Relaxed point defects in Ag2HgSiS4 (I-42m)

Each is one defect in a periodic cell, named by the atoms that it adds and removes. Nearby atoms may have rearranged, and its site needn't be the most stable one. Unless it was free, the lattice is the bulk crystal's, which may come from another functional.

Ag in place of one Hg atom (Ag33Hg15S64Si16, charge -1), relaxed in r2SCAN:
128
Lattice="11.131 11.131 0 -11.131 11.131 0 0 11.131 11.5745" pbc="T T T"
Hg 0 5.533 -0.001
Si -2.783 8.347 0.003
Si 2.782 8.346 0.001
Hg -5.608 11.136 0.003
Hg 0 11.135 -0.001
Hg 5.602 11.132 0.001
Si -2.783 13.908 0.002
Si 2.782 13.91 0.004
Si 8.354 13.908 0.034
Hg -0.003 16.734 0.002
Hg 5.567 16.701 0.04
Si 2.776 19.479 0.033
S 1.602 3.986 1.306
S -1.58 7.151 1.306
S 3.978 7.155 1.307
S -3.98 9.549 1.303
S 1.582 9.545 1.306
S 7.147 9.526 1.302
S -7.153 12.727 1.311
S -1.583 12.71 1.31
S 3.978 12.707 1.307
S 9.555 12.712 1.271
S -3.976 15.101 1.306
S 1.58 15.106 1.304
S 7.136 15.124 1.318
S -1.601 18.275 1.306
S 3.996 18.266 1.322
S 1.573 20.674 1.266
Ag -0.015 2.763 2.849
Ag 8.371 11.164 2.842
Ag 2.737 22.235 2.846
Ag -2.776 5.57 2.9
Ag 2.785 5.574 2.89
Ag -5.563 8.361 2.901
Ag 0.001 8.353 2.9
Ag 5.57 8.356 2.89
Ag -2.787 11.137 2.898
Ag 2.777 11.139 2.898
Ag -5.567 13.92 2.887
Ag 0.002 13.92 2.898
Ag 5.568 13.913 2.9
Ag -2.791 16.707 2.887
Ag 2.773 16.706 2.897
Ag 0.023 19.508 2.856
S 1.202 6.758 4.486
S -1.198 9.931 4.486
S 4.371 9.931 4.48
S -4.373 12.327 4.484
S 1.196 12.327 4.49
S 6.769 12.31 4.477
S -6.763 15.496 4.481
S -1.202 15.5 4.479
S 4.365 15.495 4.488
S 9.952 15.491 4.475
S -4.371 17.891 4.484
S 1.182 17.895 4.48
S 6.766 17.894 4.492
S -1.197 21.068 4.466
S 4.36 21.078 4.472
S 1.192 23.451 4.472
Hg 2.775 8.364 5.797
Si -0.001 11.129 5.797
Hg -2.775 13.908 5.795
Hg 2.782 13.917 5.812
Hg 8.347 13.919 5.764
Si -5.567 16.693 5.789
Si -0.001 16.693 5.79
Si 5.566 16.694 5.791
Hg -2.774 19.494 5.773
Hg 2.782 19.484 5.767
Hg 8.35 19.484 5.814
Si -5.565 22.261 5.79
Si -0.003 22.259 5.782
Si 5.564 22.257 5.788
Hg 2.772 25.038 5.774
Si 0.001 27.826 5.791
S 1.198 9.939 7.108
S -1.198 12.321 7.104
S 4.362 12.309 7.102
S -4.369 15.496 7.095
S 1.179 15.489 7.105
S 6.768 15.497 7.095
S -6.762 17.892 7.091
S -1.202 17.89 7.092
S 4.363 17.893 7.089
S 9.956 17.902 7.101
S -4.369 21.059 7.096
S 1.196 21.062 7.092
S 6.77 21.081 7.104
S -1.2 23.457 7.088
S 4.367 23.458 7.091
S 1.203 26.63 7.097
Ag 2.756 11.162 8.737
Ag -5.569 13.92 8.684
Ag 0.007 13.894 8.726
Ag 5.561 13.916 8.677
Ag -8.336 16.7 8.687
Ag -2.785 16.703 8.687
Ag 2.778 16.696 8.68
Ag 8.366 16.713 8.677
Ag -5.571 19.486 8.686
Ag -0.004 19.486 8.679
Ag 5.564 19.495 8.676
Ag -2.782 22.27 8.681
Ag 2.783 22.269 8.679
Ag 8.378 22.254 8.736
Ag -0.004 25.052 8.677
Ag -0.004 30.649 8.731
S 1.572 12.714 10.305
S -1.606 15.117 10.274
S 3.993 15.12 10.264
S -3.978 18.286 10.27
S 1.58 18.282 10.27
S 7.133 18.264 10.257
S -7.148 20.655 10.275
S -1.585 20.676 10.271
S 3.976 20.679 10.274
S 9.548 20.675 10.3
S -3.981 23.839 10.273
S 1.583 23.845 10.267
S 7.143 23.865 10.272
S -1.582 26.235 10.274
S 3.979 26.233 10.276
S 1.604 29.398 10.271
Si 2.773 13.906 11.548
Hg 5.564 16.697 11.538
Si 8.353 19.48 11.543
Ag -0.006 11.132 11.569
